Relaxed structures: amorphous SiO2/HfO2 with an oxide layer of 50% Ac and 50% Ce

Each slab has the added oxide between SiO2 below and HfO2 above. Learned potentials melted, quenched and relaxed it. DFT then relaxed only its middle, for up to 12 steps.

A slab (Ac4Ce4Hf24O110Si24), relaxed in r2SCAN:
166
Lattice="10.5 0 0 0 10.5 0 0 0 30" pbc="T T F"
O 7.008 1.477 5.416
O 7.602 4.289 5.449
O 7.91 9.407 5.502
O 3.692 1.853 5.616
O 3.615 4.779 5.717
O 8.846 6.849 5.675
O 2.352 7.379 5.792
O 5.194 10.15 5.82
O 0.074 8.82 6.025
O 2.514 9.981 6.118
Si 6.789 10.482 6.061
Si 7.038 2.917 6.186
Si 9.007 8.393 6.227
Si 7.943 5.652 6.322
Si 3.836 0.393 6.37
Si 3.943 3.288 6.371
Si 2.973 6.073 6.539
Si 1.629 8.667 6.513
O 6.534 6.389 6.634
O 5.534 3.272 6.727
O 1.665 5.462 7.29
O 8.116 2.613 7.352
O 4.109 6.675 7.545
O 2.869 3.189 7.601
O 8.678 5.124 7.685
O 6.96 10.434 7.681
O 8.649 8.45 7.826
O 0.127 3.354 7.904
O 3.984 0.674 7.976
Si 5.672 6.67 7.965
Si 1.584 4.051 8.069
O 1.655 8.47 8.139
Si 9.042 3.619 8.2
Si 7.398 9.168 8.601
O 6.181 8.06 8.661
O 5.913 5.393 8.933
Si 3.604 0.92 9.515
O 8.084 3.651 9.541
Si 2.174 8.647 9.643
O 1.734 4.495 9.654
O 2.578 10.184 9.935
Si 6.745 4.483 9.992
O 7.921 9.471 10.108
O 5.091 0.776 10.15
O 2.869 2.124 10.199
O 3.459 7.854 10.325
O 10.025 0.75 10.487
O 0.868 8.261 10.527
O 5.779 3.378 10.709
O 9.96 4.823 10.724
O 7.458 1.423 10.805
Si 8.582 0.302 10.883
Si 5.93 1.788 11.058
Si 1.044 4.688 11.111
O 7.406 5.488 11.124
Si 8.748 4.76 11.811
Ac 1.439 1.196 11.927
O 1.45 6.087 11.893
Si 3.836 8.147 11.913
Si 1.106 7.658 12.023
O 4.719 9.475 12.166
O 1.168 3.584 12.274
O 8.53 10.211 12.43
O 5.518 1.49 12.63
O 8.419 3.408 12.569
O 4.481 6.845 12.595
Ce 8.316 7.801 12.578
O 2.397 8.426 12.641
O 9.177 5.89 12.903
O 10.361 8.107 12.908
Si 4.727 0.157 13.342
O 3.245 0.632 13.729
O 6.715 7.225 13.786
Si 9.045 0.038 13.999
O 0.124 0.307 13.975
Si 5.226 6.499 14.019
Ce 6.772 3.233 14.197
O 5.299 4.925 14.201
O 5.645 10.102 14.524
O 8.259 1.318 14.583
O 8.381 9.15 14.634
Ac 0.149 4.506 14.796
O 8.164 4.618 15.05
O 4.793 7.4 15.313
Hf 6.561 8.599 15.579
O 1.207 2.812 15.877
Ac 1.68 0.629 15.973
O 6.391 2.552 16.054
O 10.017 6.064 16.689
O 7.116 6.941 16.667
O 9.942 0.036 16.872
Ce 8.047 1.233 16.87
Hf 8.186 5.252 16.946
O 9.076 3.207 16.987
O 6.322 9.658 17.242
Ac 5.07 6.648 18.096
O 6.643 4.611 18.352
O 1.314 1.217 18.482
O 1.225 8.462 18.509
O 4.006 1.473 18.632
Ce 0.089 3.2 18.629
O 3.909 4.639 18.623
O 1.273 5.069 18.574
O 3.964 8.754 18.61
O 6.549 1.544 18.663
O 9.166 8.414 18.717
O 9.131 5.13 18.819
Hf 0.045 6.744 18.841
O 9.156 1.315 18.852
Hf 5.213 10.327 18.91
Hf 10.463 10.093 18.956
Hf 5.243 3.168 19.067
O 6.769 6.795 19.94
Hf 2.592 1.389 20.197
Hf 2.611 4.985 20.187
Hf 2.626 8.436 20.177
O 6.732 10.016 20.183
Hf 7.841 1.493 20.328
O 1.522 3.151 20.315
Hf 7.772 4.98 20.267
Hf 7.965 8.37 20.303
O 1.425 6.746 20.378
O 1.463 10.156 20.442
O 6.636 3.245 20.554
O 9.164 3.189 20.643
O 3.919 6.686 20.574
O 4.01 3.136 20.703
O 9.258 6.702 20.721
O 9.248 10.165 20.714
O 4.028 10.274 20.679
O 2.835 4.942 22.345
O 8.084 4.932 22.346
O 8.084 8.434 22.35
O 2.834 8.45 22.349
O 2.835 1.448 22.352
O 8.084 1.431 22.352
O 0.114 1.441 22.548
O 5.364 1.439 22.545
O 0.114 4.939 22.547
O 5.364 4.939 22.541
O 0.112 8.444 22.549
O 5.364 8.442 22.543
Hf 4.248 3.189 22.831
Hf 9.5 3.188 22.833
Hf 4.252 6.691 22.827
Hf 9.502 6.688 22.832
Hf 4.247 10.191 22.834
Hf 9.498 10.191 22.836
Hf 1.584 1.444 23.939
Hf 6.833 1.434 23.936
Hf 1.589 4.941 23.934
Hf 6.837 4.934 23.931
Hf 1.586 8.444 23.936
Hf 6.835 8.434 23.934
O 2.882 3.197 24.307
O 8.129 3.183 24.304
O 2.885 6.694 24.3
O 8.133 6.678 24.305
O 2.88 10.195 24.309
O 8.129 10.179 24.31
O 0.439 3.193 24.364
O 5.688 3.187 24.358
O 0.444 6.693 24.358
O 5.691 6.688 24.355
O 0.437 10.196 24.365
O 5.686 10.187 24.362

A slab (Ac4Ce4Hf24O110Si24), relaxed in r2SCAN:
166
Lattice="10.5 0 0 0 10.5 0 0 0 30" pbc="T T F"
O 0.666 5.363 5.334
O 9.705 2.914 5.416
O 2.442 7.147 5.704
O 10.183 0.298 5.843
O 4.953 0.424 5.775
O 7.594 1.298 5.854
O 0.193 8.203 5.941
O 2.316 9.972 5.941
Si 10.303 4.247 6.15
Si 9.18 1.547 6.193
O 4.221 5.457 6.182
Si 0.956 6.766 6.157
O 5.508 2.968 6.31
O 6.653 5.391 6.448
O 4.506 8.368 6.403
Si 0.749 9.684 6.406
Si 6.073 1.426 6.457
Si 3.874 9.891 6.478
O 9.153 5.271 6.609
Si 3.725 6.947 6.64
Si 5.353 4.503 6.827
O 0.578 3.699 7.471
Si 7.882 5.614 7.453
O 9.308 1.839 7.791
O 0.909 6.389 7.757
O 6.154 0.969 8.023
O 0.769 9.697 8.04
O 3.804 10.355 8.042
O 7.91 7.113 8.104
O 3.369 6.848 8.236
O 5.13 4.514 8.448
Si 10.492 2.656 8.566
O 7.689 4.542 8.674
O 1.204 1.643 8.944
Si 2.011 6.292 8.942
Si 4.909 0.551 8.991
Si 0.967 0.059 9.397
Si 6.309 4.748 9.588
O 4.305 1.884 9.676
O 1.567 4.953 9.717
Si 8.155 6.97 9.743
O 9.972 3.456 9.865
O 9.508 6.085 10.077
O 1.871 7.411 10.136
O 5.451 10.082 10.158
O 6.779 6.185 10.281
O 2.196 10.024 10.333
O 10.128 10.391 10.307
Si 0.059 4.878 10.382
O 8.324 8.408 10.401
O 5.757 3.817 10.773
Si 4.697 2.613 11.069
O 7.732 0.311 11.241
Si 2.298 8.582 11.168
Si 8.939 9.714 11.193
Si 6.174 0.076 11.523
O 3.794 8.362 11.796
O 3.383 2.988 11.9
O 0.338 4.815 11.95
O 5.512 1.501 11.98
O 1.332 8.67 12.419
O 10.075 2.31 12.732
O 9.259 9.32 12.699
O 5.9 9.552 12.74
O 7.364 3.587 13.034
Ce 1.731 2.123 13.067
Si 4.616 8.622 13.176
Si 8.767 2.951 13.495
Si 0.35 4.922 13.55
O 5.162 7.36 13.995
O 0.531 6.401 14.06
O 1.467 3.921 14.183
O 9.431 4.361 14.166
Ce 0.204 8.748 14.243
O 3.731 9.476 14.278
Ac 7.268 6.017 14.373
O 1.378 0.311 14.487
O 3.472 1.587 14.549
O 8.363 1.898 14.657
Ac 5.877 2.326 14.773
Si 2.896 0.158 15.105
O 8.931 7.723 15.165
O 6.247 4.448 15.813
O 1.555 8.013 15.833
Ce 0.939 6.069 16.411
Ac 4.345 7.876 16.541
O 6.776 6.932 16.635
O 6.354 9.655 16.637
O 3.067 10.294 16.644
Hf 8.052 8.645 16.703
Ac 9.256 2.139 16.847
O 9.499 10.118 16.754
O 6.61 1.933 16.971
O 2.957 5.688 17.009
O 9.716 4.986 17.059
Ce 6.381 4.941 18
Hf 6.079 0.487 18.2
O 0.945 1.097 18.491
O 4.298 1.367 18.472
O 8.659 8.455 18.57
O 8.135 0.729 18.732
O 8.313 3.449 18.702
O 4.535 3.93 18.71
O 0.953 6.32 18.662
O 4.497 9.252 18.682
O 1.125 3.824 18.807
O 4.904 6.539 18.767
O 1.185 9.043 18.783
Hf 2.76 10.485 18.848
Hf 2.854 5.078 19.01
Hf 9.94 10.181 18.974
Hf 9.788 4.998 19.184
O 7.854 5.951 19.275
O 6.194 1.18 20.19
Hf 4.579 2.516 20.232
Hf 4.536 7.903 20.224
Hf 7.997 2.231 20.31
Hf 1.055 2.374 20.259
Hf 8.24 7.601 20.341
Hf 1.137 7.663 20.269
O 2.767 1.258 20.422
O 2.874 6.555 20.372
O 9.862 1.189 20.453
O 9.949 6.467 20.617
O 6.365 3.643 20.734
O 2.871 3.789 20.73
O 6.419 8.54 20.68
O 9.852 9 20.724
O 2.863 9.073 20.702
O 9.853 3.711 20.772
O 1.11 2.554 22.41
O 4.613 2.552 22.405
O 8.111 2.556 22.404
O 1.119 7.805 22.391
O 4.613 7.803 22.402
O 8.112 7.806 22.395
O 1.118 5.08 22.594
O 4.616 5.08 22.595
O 8.116 5.083 22.593
O 1.116 10.335 22.588
O 4.617 10.331 22.601
O 8.114 10.333 22.595
Hf 2.866 3.964 22.888
Hf 6.366 3.966 22.884
Hf 9.864 3.968 22.889
Hf 2.865 9.217 22.88
Hf 6.366 9.218 22.886
Hf 9.865 9.22 22.874
Hf 1.115 1.3 23.989
Hf 4.616 1.303 23.99
Hf 8.116 1.304 23.988
Hf 1.118 6.557 23.978
Hf 4.617 6.551 23.985
Hf 8.117 6.555 23.98
O 9.867 7.851 24.345
O 2.862 0.154 24.409
O 6.368 0.154 24.416
O 9.868 0.156 24.406
O 2.865 2.596 24.364
O 6.363 2.597 24.359
O 9.859 2.6 24.366
O 2.868 5.406 24.41
O 6.367 5.404 24.408
O 9.867 5.411 24.408
O 2.86 7.849 24.355
O 6.369 7.846 24.358

A slab (Ac4Ce4Hf24O110Si24), relaxed in r2SCAN:
166
Lattice="10.5 0 0 0 10.5 0 0 0 30" pbc="T T F"
O 6.724 8.22 5.329
O 9.567 7.525 5.35
O 1.742 6.793 5.806
O 4.538 7.1 5.85
Si 8.147 7.855 6.118
Si 0.199 6.823 6.328
Si 5.357 8.448 6.267
O 7.968 3.675 6.499
O 10.166 5.298 6.578
Si 3.17 6.574 6.578
O 4.016 9.436 6.609
O 6.979 1.038 6.791
O 5.403 3.307 6.779
O 3.407 5.007 6.83
O 8.493 9.266 6.9
O 7.877 6.436 6.963
Si 6.842 2.643 7.127
Si 8.683 5.002 7.184
O 6.141 8.973 7.624
Si 7.304 10.127 7.612
Si 4.506 4.257 7.745
O 0.11 7.643 7.73
O 3.148 7.397 7.983
Si 3.329 9.028 8.057
O 1.824 9.548 8.307
O 6.963 2.756 8.736
O 5.345 5.358 8.659
O 3.683 3.305 8.757
O 8.854 4.557 8.758
Si 0.592 8.653 8.894
O 7.638 0.006 9.138
O 9.391 1.949 9.384
O 4.172 9.455 9.373
O 10.077 9.801 9.377
Si 8.359 3.191 9.463
Si 9.004 0.418 9.893
Si 5.263 5.809 10.246
O 0.897 7.737 10.208
Si 3.697 3.205 10.398
O 4.486 7.199 10.633
O 6.776 5.977 10.755
Si 4.57 8.847 10.826
O 2.174 3.362 10.889
O 8.049 3.687 10.98
O 4.601 4.475 10.954
O 9.371 6.122 11.024
O 4.292 1.843 11.122
Si 0.321 6.765 11.402
O 8.918 0.448 11.462
Si 8.055 5.306 11.468
O 5.995 9.263 11.454
O 1.302 5.544 11.718
O 3.52 9.709 11.773
Si 3.556 0.81 12.235
Si 1.635 4.056 12.248
O 2.049 1.187 12.424
Ac 0.342 10.102 12.557
O 0.189 7.66 12.715
O 0.328 3.375 12.942
O 7.927 5.044 13.042
O 7.635 7.934 13.027
Si 6.462 8.996 13.029
Ac 6.836 2.821 13.313
O 2.8 4.13 13.366
O 4.456 1.04 13.607
O 5.088 8.41 13.751
O 6.973 10.376 13.753
O 8.972 1.96 14.149
O 3.315 6.601 14.154
Si 10.418 2.651 14.364
Ac 9.071 6.831 14.423
Si 3.478 5.037 14.534
O 4.985 4.457 14.759
Si 3.871 8.046 14.773
O 9.958 9.751 14.755
O 2.546 9.031 14.896
O 0.994 1.582 14.974
Si 4.734 0.922 15.24
O 6.139 1.766 15.45
O 10.407 3.791 15.542
Ce 8.167 0.184 15.632
O 7.459 3.977 15.783
O 4.88 9.948 15.837
O 2.665 4.782 15.944
O 3.729 1.9 16.091
O 7.658 8.36 16.06
Hf 1.033 9.693 16.164
O 4.415 7.486 16.265
O 0.42 7.765 16.309
Ce 1.845 2.85 16.762
Ce 5.67 3.668 16.775
O 9.037 5.961 16.82
Hf 9.02 3.987 17.144
Hf 5.904 8.642 17.13
O 8.876 1.878 17.225
O 9.603 9.771 17.346
O 6.695 10.493 17.534
O 1.096 0.986 17.566
Hf 9.201 7.744 17.647
Ac 2.227 6.732 17.715
O 2.174 9.211 17.81
O 4.071 3.964 18.258
O 0.422 4.113 18.277
O 7.471 4.184 18.467
O 7.439 7.881 18.653
Hf 9.413 0.693 18.867
O 4.807 8.909 18.851
O 0.109 7.302 19
Hf 2.254 0.234 19.172
O 4.069 1.131 19.152
Hf 5.928 0.342 19.328
O 1.831 2.182 19.847
O 0.318 10.109 19.84
O 6.306 2.182 19.911
O 7.974 10.281 19.865
O 9.354 2.385 20.017
O 2.559 7.261 20.111
Ce 4.048 3.212 20.323
Hf 0.515 3.68 20.266
Hf 7.609 3.674 20.383
Hf 0.722 8.242 20.649
O 5.852 7.16 20.738
Hf 4.223 8.175 20.748
Hf 7.46 8.318 20.651
O 5.822 4.477 20.939
O 2.294 4.554 20.871
O 9.333 4.779 20.901
O 2.522 9.702 20.928
O 5.78 9.76 21.022
O 9.335 8.176 21.201
O 0.596 1.255 22.544
O 4.108 1.256 22.541
O 7.601 1.262 22.541
O 0.605 6.505 22.536
O 4.099 6.507 22.538
O 7.6 6.51 22.536
O 0.602 3.975 22.732
O 4.101 3.978 22.728
O 7.601 3.982 22.736
O 0.599 9.227 22.733
O 4.1 9.229 22.738
O 7.6 9.232 22.732
Hf 2.351 5.093 23.019
Hf 5.85 5.096 23.018
Hf 9.352 5.094 23.019
Hf 2.35 10.342 23.024
Hf 5.85 10.348 23.026
Hf 9.35 10.347 23.025
Hf 0.6 2.508 24.127
Hf 4.102 2.51 24.123
Hf 7.601 2.509 24.127
Hf 0.599 7.755 24.122
Hf 4.099 7.756 24.125
Hf 7.599 7.76 24.12
O 2.353 1.213 24.493
O 5.854 1.215 24.501
O 9.348 1.214 24.502
O 2.351 3.655 24.549
O 5.848 3.658 24.548
O 2.351 6.461 24.494
O 5.849 6.464 24.493
O 9.352 6.463 24.49
O 9.348 8.905 24.549
O 9.352 3.657 24.55
O 2.347 8.903 24.552
O 5.85 8.906 24.551

A slab (Ac4Ce4Hf24O110Si24), relaxed in r2SCAN:
166
Lattice="10.5 0 0 0 10.5 0 0 0 30" pbc="T T F"
O 8.241 4.316 5.416
O 5.349 4.508 5.548
O 0.232 5.026 5.535
O 10.277 2.437 5.937
O 2.716 5.594 5.949
O 0.695 7.567 6.005
Si 9.689 3.949 6.121
Si 6.854 4.629 6.23
O 0.072 10.287 6.184
O 8.18 1.117 6.378
Si 1.188 6.043 6.353
O 2.595 9.152 6.364
Si 3.985 4.705 6.474
O 5.634 1.477 6.597
Si 9.772 1.103 6.736
O 3.477 3.138 6.712
O 6.851 6.189 6.74
Si 0.996 9.025 6.672
O 5.046 8.304 7.177
Si 7.044 1.832 7.292
Si 4.295 1.884 7.41
O 6.988 3.467 7.382
Si 3.743 9.258 7.513
O 3.729 0.395 7.727
O 9.613 4.097 7.748
O 4.532 5.652 7.724
Si 5.669 6.847 7.68
O 0.929 5.877 7.964
O 0.747 9.041 8.283
O 9.845 1.242 8.387
O 7.288 1.22 8.788
O 4.702 2.615 8.794
Si 10.188 5.199 8.787
O 3.22 8.6 8.907
O 8.946 6.193 9.071
O 6.398 7.083 9.105
Si 8.699 1.419 9.548
Si 1.73 8.456 9.517
Si 7.718 6.672 9.955
O 1.813 6.923 10.087
O 0.179 4.941 10.303
Si 4.793 2.402 10.4
O 8.624 2.834 10.383
O 8.83 0.193 10.611
O 3.406 3.042 10.843
O 6.077 3.247 10.846
O 5.013 0.884 10.943
O 8.082 7.996 10.866
O 1.216 9.243 10.852
O 7.447 5.419 10.971
Si 1.153 5.934 11.184
Si 7.512 3.767 11.288
O 4.904 8.666 11.268
Si 8.309 9.467 11.554
O 1.051 2.283 11.718
Si 5.221 10.076 11.883
Si 2.29 3.208 11.996
O 1.959 4.861 12.045
O 0.541 7.053 12.279
Si 0.698 8.714 12.306
O 6.926 9.958 12.26
O 9.652 9.313 12.543
O 7.926 3.552 12.8
O 4.717 4.936 12.815
Ac 5.737 6.963 12.775
Ac 9.68 1.905 13.063
O 4.303 10.238 13.252
O 3.072 2.893 13.402
O 1.684 9.276 13.476
Si 4.002 4.129 13.979
Si 3.273 9.268 14.114
O 3.786 7.762 14.157
O 0.431 3.468 14.313
O 2.909 5.029 14.847
Ce 0.495 5.333 15.005
O 6.235 6.602 15.018
O 8.625 1.368 15.145
O 4.987 3.521 15.098
O 8.871 5.323 15.452
O 8.051 8.87 15.516
O 3.179 9.914 15.638
Ac 7.277 3.296 15.923
Ce 4.487 6.274 16.233
Ce 9.537 10.199 16.26
Ac 2.577 2.731 16.492
Ce 7.987 7.032 16.519
O 4.993 0.899 16.864
O 0.548 1.146 16.869
O 0.76 4.581 16.856
O 10.22 8.13 16.867
O 5.069 8.516 16.909
Si 4.297 9.942 16.884
O 6.289 5.221 17.156
O 3.69 4.747 17.373
O 6.613 2.855 18.441
O 7.12 7.25 18.482
O 3.833 9.941 18.51
O 9.113 10.349 18.471
O 9.445 6.29 18.645
O 1.54 6.473 18.617
O 4.067 2.757 18.729
O 1.456 2.902 18.695
O 9.394 3.031 18.652
Hf 5.265 4.513 18.799
O 4.469 6.548 18.845
O 1.158 9.876 18.819
O 6.511 10.025 18.796
Hf 0.286 4.69 18.915
Hf 0.278 8.033 18.881
Hf 0.198 1.237 18.964
Hf 5.458 1.234 19.017
Hf 5.515 8.302 19.145
O 6.922 4.846 20.074
Hf 8.065 3.069 20.155
Hf 2.87 6.438 20.201
Hf 8.093 6.541 20.195
Hf 8.024 10.057 20.219
Hf 2.767 2.92 20.292
Hf 2.646 9.906 20.267
O 1.684 4.714 20.423
O 1.644 1.195 20.496
O 6.933 1.342 20.458
O 1.682 8.105 20.499
O 9.451 8.28 20.48
O 4.198 4.639 20.626
O 4.2 1.109 20.657
O 9.443 1.222 20.656
O 9.443 4.715 20.669
O 4.164 8.327 20.682
O 6.897 8.263 20.667
O 3.061 2.979 22.331
O 8.31 2.972 22.331
O 3.059 6.474 22.331
O 8.309 6.476 22.331
O 3.058 9.973 22.329
O 8.309 9.975 22.332
O 0.34 2.974 22.527
O 5.588 2.974 22.529
O 0.338 6.47 22.528
O 5.588 6.476 22.526
O 0.336 9.973 22.527
O 5.589 9.975 22.528
Hf 4.476 1.223 22.812
Hf 9.725 1.224 22.813
Hf 4.474 4.725 22.814
Hf 9.725 4.721 22.814
Hf 4.474 8.225 22.813
Hf 9.724 8.221 22.813
Hf 1.812 2.973 23.917
Hf 7.062 2.973 23.918
Hf 1.812 6.471 23.917
Hf 7.06 6.474 23.916
Hf 1.811 9.972 23.914
Hf 7.062 9.974 23.918
O 0.667 1.224 24.34
O 3.108 1.225 24.282
O 5.916 1.223 24.343
O 8.359 1.227 24.289
O 0.665 4.722 24.344
O 3.108 4.727 24.289
O 5.915 4.725 24.341
O 8.356 4.725 24.286
O 0.667 8.222 24.337
O 3.109 8.223 24.288
O 5.917 8.226 24.34
O 8.36 8.224 24.289

A slab (Ac4Ce4Hf24O110Si24), relaxed in r2SCAN:
166
Lattice="10.5 0 0 0 10.5 0 0 0 30" pbc="T T F"
O 6.974 1.133 5.339
O 4.211 0.313 5.52
O 9.504 0.503 5.529
O 8.792 3.213 5.529
O 1.548 0.157 5.564
Si 8.408 1.641 5.928
O 10.424 8.464 6.057
Si 5.689 0.572 6.19
Si 2.854 0.858 6.236
O 9.564 5.928 6.177
Si 0.152 10.073 6.223
O 3.076 2.492 6.311
Si 8.686 4.574 6.474
O 7.142 5.053 6.456
O 6.045 9.573 6.684
Si 9.586 7.378 6.954
O 4.683 4.481 7.073
O 8.088 7.968 7.054
O 5.433 1.809 7.226
Si 4.251 2.934 7.372
Si 5.97 5.375 7.52
O 8.391 1.663 7.563
O 5.741 6.997 7.599
Si 6.633 8.383 7.597
O 2.651 0.529 7.846
O 0.504 2.255 7.901
O 0.215 10.229 7.858
O 9.149 4.119 7.968
Si 9.465 2.589 8.365
Si 1.196 0.878 8.48
O 1.661 4.944 8.549
O 10.138 7.206 8.488
O 3.826 2.789 8.912
O 6.43 4.784 8.956
O 6.766 9.087 9.039
Si 0.727 6.177 9.276
Si 2.744 4.047 9.414
O 1.719 7.25 9.909
O 9.441 2.721 10.01
O 1.324 0.63 10.06
O 3.696 5.184 10.059
O 4.343 9.017 10.083
O 10.483 5.284 10.408
Si 5.893 9.268 10.377
Si 6.594 4.501 10.538
O 2.006 3.295 10.651
O 6.122 0.309 10.836
O 6.361 2.919 10.765
Ce 2.308 9.091 10.774
Si 9.508 4.117 10.928
O 8.086 4.851 10.971
Si 5.705 1.681 11.541
O 6.537 8.214 11.47
O 4.106 1.928 11.625
O 5.684 5.388 11.561
Si 4.077 5.538 11.583
O 0.515 9.377 11.903
Si 2.86 2.912 11.98
O 3.568 6.994 12.038
O 9.845 3.615 12.44
Ce 0.134 0.76 12.577
O 3.433 4.365 12.562
O 3.262 9.434 12.889
O 6.169 1.564 13.087
O 2.014 2.119 13.055
Si 6.703 8.139 13.071
Si 3.657 7.967 13.406
O 7.141 9.604 13.57
O 5.247 7.86 13.795
O 8.704 1.1 13.933
O 7.632 7.087 13.855
Si 9.515 4.128 14.011
Si 7.146 0.661 14.069
O 9.785 5.715 14.172
O 0.756 0.17 14.376
O 7.977 3.848 14.441
O 2.731 7.274 14.492
Ac 3.648 1.048 14.881
O 0.14 3.349 14.89
Si 8.836 6.779 14.995
O 9.607 8.106 15.334
O 6.345 0.644 15.456
O 4.767 3.28 15.697
Ac 2.928 5.098 15.66
O 3.895 9.521 15.82
Ce 9.97 1.539 15.967
Ac 1.29 8.687 16.071
Ce 6.683 3.907 16.234
O 8.084 6.155 16.34
Ac 6.038 8.671 16.266
O 4.887 6.196 16.605
O 1.54 1.024 16.681
O 1.33 6.365 16.74
O 8.253 2.543 16.935
O 9.183 0.011 17.199
O 6.628 4.969 18.33
O 3.039 4.995 18.358
O 10.059 4.974 18.429
O 10.052 7.577 18.449
O 6.4 10.262 18.352
Hf 8.116 1.114 18.527
O 3.243 2.317 18.528
O 6.323 2.321 18.501
O 3.077 7.55 18.495
O 6.558 7.557 18.451
O 10.201 2.049 18.571
Hf 4.774 6.208 18.641
Hf 8.38 6.18 18.597
O 3.224 10.285 18.555
Hf 1.573 1.118 18.69
Hf 1.278 6.184 18.721
Hf 4.819 0.964 19.032
O 1.083 9.94 19.713
O 8.409 9.997 19.912
Hf 10.068 3.579 19.963
Hf 3.084 3.686 20.028
Hf 6.587 3.673 20.021
Hf 3.083 8.833 19.998
Hf 10.002 8.761 20.049
Hf 6.596 8.867 19.999
O 1.31 4.718 20.218
O 4.844 4.782 20.159
O 8.325 4.773 20.167
O 8.265 2.234 20.36
O 8.29 7.438 20.412
O 4.826 7.499 20.402
O 4.886 10.009 20.421
O 1.434 2.223 20.471
O 1.327 7.491 20.461
O 4.822 2.266 20.561
O 3.073 3.378 22.128
O 6.584 3.375 22.131
O 10.081 3.377 22.131
O 3.077 8.625 22.123
O 6.585 8.625 22.125
O 10.08 8.626 22.124
O 3.075 0.848 22.323
O 6.581 0.848 22.32
O 10.078 0.849 22.326
O 3.079 6.097 22.324
O 6.577 6.096 22.32
O 10.076 6.096 22.324
Hf 1.327 1.964 22.615
Hf 4.828 1.962 22.607
Hf 8.329 1.966 22.613
Hf 1.327 7.211 22.605
Hf 4.829 7.212 22.608
Hf 8.328 7.214 22.606
Hf 3.076 4.626 23.715
Hf 6.578 4.628 23.714
Hf 10.077 4.626 23.717
Hf 3.077 9.873 23.71
Hf 6.58 9.877 23.71
Hf 10.078 9.874 23.711
O 1.327 0.519 24.141
O 4.829 0.521 24.133
O 8.327 0.523 24.14
O 1.329 3.33 24.091
O 4.825 3.331 24.079
O 8.333 3.331 24.09
O 1.326 5.773 24.138
O 4.829 5.773 24.141
O 8.324 5.775 24.138
O 1.33 8.577 24.08
O 4.829 8.58 24.079
O 8.331 8.58 24.081
